Relaxed structures: Sc2Se2Te

In Sc2Se2Te, every Sc atom was replaced by Y or Bi. Each began in the structure of Sc2Se2Te, and the atoms and the lattice relaxed within its symmetry.

Sc2Se2Te (Immm), relaxed in GAM (VASP):
{"group": "Immm", "cell": {"a": 4.051, "b": 5.45, "c": 12.979}, "sites": [["Sc", "4i", 0, 0, 0.1667], ["Se", "4j", 0, 0.5, 0.1935], ["Te", "2b", 0, 0.5, 0.5]]}

Sc2Se2Te (Immm), relaxed in vdW-DF-C09 (SIESTA):
{"group": "Immm", "cell": {"a": 3.933, "b": 5.352, "c": 12.368}, "sites": [["Sc", "4i", 0, 0, 0.1707], ["Se", "4j", 0, 0.5, 0.1808], ["Te", "2b", 0, 0.5, 0.5]]}

Y2Se2Te (Immm), relaxed in GAM (VASP):
{"group": "Immm", "cell": {"a": 4.313, "b": 5.698, "c": 13.76}, "sites": [["Se", "4j", 0, 0.5, 0.1978], ["Te", "2b", 0, 0.5, 0.5], ["Y", "4i", 0, 0, 0.1637]]}

Y2Se2Te (Immm), relaxed in vdW-DF-C09 (SIESTA):
{"group": "Immm", "cell": {"a": 4.183, "b": 5.631, "c": 13.076}, "sites": [["Se", "4j", 0, 0.5, 0.185], ["Te", "2b", 0, 0.5, 0.5], ["Y", "4i", 0, 0, 0.1679]]}

Bi2Se2Te (Immm), relaxed in GAM (VASP):
{"group": "Immm", "cell": {"a": 4.432, "b": 5.962, "c": 14.465}, "sites": [["Bi", "4i", 0, 0, 0.1606], ["Se", "4j", 0, 0.5, 0.2013], ["Te", "2b", 0, 0.5, 0.5]]}

Bi2Se2Te (Immm), relaxed in LDA (GPAW):
{"group": "Immm", "cell": {"a": 4.209, "b": 5.782, "c": 13.062}, "sites": [["Bi", "4i", 0, 0, 0.1701], ["Se", "4j", 0, 0.5, 0.1775], ["Te", "2b", 0, 0.5, 0.5]]}

Bi2Se2Te (Immm), relaxed in vdW-DF-C09 (SIESTA) (doubtful: it relaxed to a cell whose proportions differ from the given one's by over 8%):
{"group": "Immm", "cell": {"a": 4.288, "b": 5.94, "c": 12.907}, "sites": [["Bi", "4i", 0, 0, 0.1753], ["Se", "4j", 0, 0.5, 0.1668], ["Te", "2b", 0, 0.5, 0.5]]}

Y2Se2Te (Immm), held on the lattice of Sc2Se2Te, relaxed in r2SCAN (VASP):
{"group": "Immm", "cell": {"a": 3.984, "b": 5.376, "c": 12.668}, "sites": [["Se", "4j", 0, 0.5, 0.1745], ["Te", "2b", 0, 0.5, 0.5], ["Y", "4i", 0, 0, 0.1699]]}

Y2Se2Te (Immm), held on the lattice of Sc2Se2Te, relaxed in PBEsol (VASP):
{"group": "Immm", "cell": {"a": 3.916, "b": 5.325, "c": 12.402}, "sites": [["Se", "4j", 0, 0.5, 0.1675], ["Te", "2b", 0, 0.5, 0.5], ["Y", "4i", 0, 0, 0.1732]]}

Y2Se2Te (Immm), held on the lattice of Sc2Se2Te, relaxed in GAM (VASP):
{"group": "Immm", "cell": {"a": 4.05, "b": 5.451, "c": 12.979}, "sites": [["Se", "4j", 0, 0.5, 0.1802], ["Te", "2b", 0, 0.5, 0.5], ["Y", "4i", 0, 0, 0.1678]]}

Y2Se2Te (Immm), held on the lattice of Sc2Se2Te, relaxed in LDA (GPAW):
{"group": "Immm", "cell": {"a": 3.869, "b": 5.259, "c": 12.216}, "sites": [["Se", "4j", 0, 0.5, 0.1654], ["Te", "2b", 0, 0.5, 0.5], ["Y", "4i", 0, 0, 0.1739]]}

Y2Se2Te (Immm), held on the lattice of Sc2Se2Te, relaxed in vdW-DF-C09 (SIESTA):
{"group": "Immm", "cell": {"a": 3.933, "b": 5.352, "c": 12.368}, "sites": [["Se", "4j", 0, 0.5, 0.1657], ["Te", "2b", 0, 0.5, 0.5], ["Y", "4i", 0, 0, 0.1739]]}
